Crystal record: TiIn2Bi2As (P-6m2)

TiIn2Bi2As was derived from ScIn2P2As (P-6m2; itself a randomly generated crystal) by replacing P by Bi, then replacing Sc by Ti.

The geometry is from PBE+D3(BJ) (VASP, 500 eV cutoff) under symmetry constraints.

Computing times, on virtual CPUs of a shared server
Method | k-points | Work | Runs | Total CPU time
PBE+D3(BJ) (VASP) | 9×9×3 | 5 cells of 6 atoms, relaxed | 45 | 1.8 h
This crystal was computed as one of a series. A total includes any relaxation, mostly from another method's geometry, and further runs for band edges, spin states, other properties or references, whose cells and meshes can differ.

A machine-learned potential finds that this structure, once disturbed, distorts and gains at least 301 meV per atom. The density of states is a broadened average over interpolated bands, and can be 20% or more from the value at the Fermi level itself. Bulk TiIn2Bi2As was computed with parallel spins. At its relaxed geometry under PBE+D3(BJ), the lower of two antiparallel starts ends about 30 meV per magnetic atom lower, so the moment, gap and stability given are not the ground state's.

Hexagonal, P-6m2 (No. 187), with a = 4.537 Å, c = 11.060 Å
Bi 2i (2/3, 1/3, 0.1591)
Ti 1f (2/3, 1/3, 1/2)
As 1b (0, 0, 1/2)
In 2g (0, 0, 0.2611)

Formation energy (eV/atom): PBE+D3(BJ) gives 0.196
Spin moment per atom (μB): PBE+D3(BJ) gives 0.18
Volume per atom (Å³): PBE+D3(BJ) gives 32.86
Density of states at E_F (states/eV per atom): PBE+D3(BJ) gives 0.59

It has no band gap in PBE+D3(BJ), and the states at the Fermi level are mainly Ti d. Local-orbital PBE in the program CP2K has no result, as it didn't converge within the allowed steps.

In PBE+D3(BJ) it is unstable against its elements.